Relaxed surfaces of RbCeCuSe3 (Cmcm)

Miller indices refer to the conventional cell with roughly a = 4.2 Å, b = 15.3 Å, c = 10.9 Å. A slab's termination, or an adsorbate's site, needn't be the most stable one. Unless it was free, the lattice is the bulk crystal's, which may come from another functional.

A (010) slab (4 Ce, 4 Cu, 4 Rb and 12 Se atoms), relaxed in r2SCAN+rVV10:
24
Lattice="4.1502 0 0 0 10.7671 0 0 0 30.8996" pbc="T T F"
Rb 0 2.692 8.282
Se 2.075 0.673 9.894
Se 2.075 4.711 9.894
Se 0 8.075 10.831
Cu 2.075 2.692 11.247
Ce 0 5.422 11.757
Ce 0 10.728 11.757
Cu 2.075 8.075 12.226
Se 0 2.692 12.623
Se 2.075 6.067 13.595
Se 2.075 10.084 13.595
Rb 2.075 2.692 15.33
Rb 0 8.075 15.57
Se 0 0.683 17.304
Se 0 4.7 17.304
Se 2.075 8.075 18.277
Cu 0 2.692 18.673
Ce 2.075 0.039 19.143
Ce 2.075 5.345 19.143
Cu 0 8.075 19.652
Se 2.075 2.692 20.068
Se 0 6.056 21.006
Se 0 10.094 21.006
Rb 2.075 8.075 22.618

A (010) slab (4 Ce, 4 Cu, 4 Rb and 12 Se atoms), relaxed in r2SCAN+rVV10:
24
Lattice="4.1502 0 0 0 10.7671 0 0 0 30.479" pbc="T T F"
Rb 0 8.075 8.306
Se 0 0.628 9.667
Se 0 4.755 9.667
Se 2.075 8.075 10.719
Cu 0 2.692 10.937
Ce 2.075 0.028 11.524
Ce 2.075 5.356 11.524
Cu 0 8.075 12.126
Se 2.075 2.692 12.385
Se 0 6.033 13.393
Se 0 10.118 13.393
Rb 0 2.692 15.121
Rb 2.075 8.075 15.358
Se 2.075 0.649 17.086
Se 2.075 4.734 17.086
Se 0 8.075 18.094
Cu 2.075 2.692 18.353
Ce 0 5.411 18.955
Ce 0 10.739 18.955
Cu 2.075 8.075 19.542
Se 0 2.692 19.76
Se 2.075 6.012 20.812
Se 2.075 10.139 20.812
Rb 2.075 2.692 22.173

A (130) slab (8 Ce, 8 Cu, 8 Rb and 24 Se atoms), relaxed in r2SCAN+rVV10:
48
Lattice="9.6662 0 0 0 10.7671 0 0 0 27.941" pbc="T T F"
Rb 0.162 2.692 8.476
Cu 5.965 2.692 8.57
Se 7.018 0.633 8.745
Se 3.604 2.692 8.69
Se 7.018 4.75 8.745
Ce 4.428 0.033 9.362
Ce 4.428 5.351 9.362
Se 1.665 6.029 9.602
Se 1.665 10.121 9.602
Se 4.999 8.075 9.736
Rb 8.466 8.075 9.682
Cu 2.631 8.075 10.447
Cu 3.38 2.692 11.175
Rb 7.274 2.692 11.699
Se 0.98 2.692 11.819
Se 4.416 0.688 12.064
Se 4.416 4.696 12.064
Ce 1.64 5.391 12.389
Ce 1.64 10.759 12.389
Se 8.571 6.067 12.767
Se 8.571 10.084 12.767
Se 2.331 8.075 12.95
Rb 5.746 8.075 13.044
Cu 9.595 8.075 13.63
Cu 0.694 2.692 14.311
Rb 4.542 2.692 14.897
Se 7.958 2.692 14.991
Se 1.717 0.683 15.174
Se 1.717 4.7 15.174
Ce 8.648 0.008 15.552
Ce 8.648 5.376 15.552
Se 5.873 6.072 15.877
Se 5.873 10.079 15.877
Se 9.309 8.075 16.122
Rb 3.014 8.075 16.242
Cu 6.909 8.075 16.766
Cu 7.658 2.692 17.494
Se 5.289 2.692 18.205
Se 8.623 0.646 18.339
Rb 1.823 2.692 18.259
Se 8.623 4.738 18.339
Ce 5.861 5.416 18.579
Ce 5.861 10.734 18.579
Se 3.27 6.017 19.196
Se 3.27 10.134 19.196
Se 6.684 8.075 19.251
Cu 4.324 8.075 19.371
Rb 0.461 8.075 19.465

A (011) slab (6 Ce, 6 Cu, 6 Rb and 18 Se atoms), relaxed in r2SCAN+rVV10:
36
Lattice="4.1502 0 0 0 18.2935 0 0 0 29.5588" pbc="T T F"
Cu 0 0.758 8.321
Se 2.075 1.844 8.523
Se 0 16.742 8.865
Se 2.075 6.846 9.878
Rb 0 3.921 10.347
Ce 0 8.711 10.446
Ce 2.075 17.938 10.382
Se 2.075 10.615 10.502
Rb 0 13.44 10.611
Se 0 0.746 12.06
Se 2.075 15.64 12.102
Cu 2.075 6.782 12.294
Cu 0 16.774 12.923
Se 0 7.944 13.106
Se 2.075 4.53 13.151
Se 0 12.868 14.213
Rb 2.075 1.103 14.792
Ce 0 5.619 14.779
Rb 2.075 10.135 14.767
Ce 2.075 14.766 14.779
Se 0 16.664 15.346
Se 2.075 6.708 16.408
Se 0 3.294 16.452
Cu 0 12.758 16.636
Cu 2.075 4.457 17.265
Se 0 10.493 17.499
Se 2.075 13.892 17.456
Rb 0 16.091 18.948
Se 2.075 0.623 19.057
Ce 0 2.527 19.113
Rb 0 7.317 19.212
Ce 2.075 11.594 19.177
Se 2.075 4.392 19.681
Se 0 12.79 20.694
Se 2.075 9.394 21.036
Cu 0 10.48 21.238

A (041) slab (6 Ce, 6 Cu, 6 Rb and 18 Se atoms), relaxed in r2SCAN+rVV10 with the first 17 atoms held:
36
Lattice="4.1502 0 0 2.0751 22.7684 0 0 0 29.3284" pbc="T T F"
Ce 2.075 17.388 12.421
Se 2.075 20.223 12.388
Se 2.075 14.553 12.453
Se 4.15 11.06 12.643
Rb 4.15 3.492 13.394
Cu 4.15 15.008 13.778
Se 4.15 7.243 13.953
Ce 2.075 12.296 14.169
Se 4.15 17.35 14.385
Cu 4.15 9.585 14.56
Rb 4.15 21.101 14.944
Se 4.15 13.533 15.695
Ce 2.075 7.205 15.917
Se 2.075 10.04 15.885
Se 2.075 4.37 15.95
Se 4.15 0.876 16.14
Rb 2.075 16.077 16.891
Rb 2.075 18.838 8.245
Se 4.15 21.324 9.093
Se 4.15 17.481 10.411
Ce 2.075 22.474 10.738
Cu 4.15 19.818 11.042
Se 2.075 1.37 11.699
Rb 2.075 8.679 11.76
Cu 4.15 4.814 17.259
Se 2.075 19.8 17.359
Ce 2.075 2.036 17.708
Se 4.15 7.153 17.883
Cu 2.075 22.136 18.054
Se 4.15 3.361 19.194
Ce 4.15 19.715 19.354
Se 4.15 22.574 19.364
Se 4.15 16.781 19.576
Rb 2.075 5.792 20.143
Cu 2.075 17.495 20.31
Se 2.075 19.629 21.266

A (010) slab (8 Ce, 8 Cu, 8 Rb and 24 Se atoms), relaxed in r2SCAN+rVV10:
48
Lattice="8.3004 0 0 0 10.7671 0 0 0 30.8996" pbc="T T F"
Rb 0.03 2.692 8.236
Rb 6.208 8.075 8.474
Se 6.234 0.642 9.869
Se 2.071 0.672 9.918
Se 2.071 4.712 9.918
Se 6.234 4.742 9.869
Se 0.045 8.075 10.88
Se 4.1 8.075 10.878
Cu 2.095 2.692 11.235
Cu 6.206 2.692 11.19
Ce 4.144 0.002 11.736
Ce 4.144 5.382 11.736
Ce 0.007 5.393 11.768
Ce 0.007 10.757 11.768
Cu 2.077 8.075 12.312
Cu 6.22 8.075 12.251
Se 4.169 2.692 12.623
Se 8.281 2.692 12.617
Se 2.086 6.044 13.615
Se 6.214 6.059 13.591
Se 2.086 10.107 13.615
Se 6.214 10.092 13.591
Rb 2.073 2.692 15.326
Rb 6.227 2.692 15.341
Rb 4.152 8.075 15.573
Rb 8.298 8.075 15.559
Se 0.011 0.675 17.308
Se 4.139 0.66 17.284
Se 0.011 4.708 17.308
Se 4.139 4.723 17.284
Se 2.057 8.075 18.276
Se 6.245 8.075 18.282
Cu 0.006 2.692 18.649
Cu 4.149 2.692 18.587
Ce 6.218 0.01 19.132
Ce 6.218 5.374 19.132
Ce 2.081 5.385 19.164
Ce 2.081 10.765 19.164
Cu 0.019 8.075 19.709
Cu 4.131 8.075 19.665
Se 2.125 2.692 20.022
Se 6.181 2.692 20.02
Se 8.292 6.025 21.03
Se 4.155 6.055 20.981
Se 4.155 10.095 20.981
Se 8.292 10.125 21.03
Rb 0.017 2.692 22.426
Rb 6.195 8.075 22.663
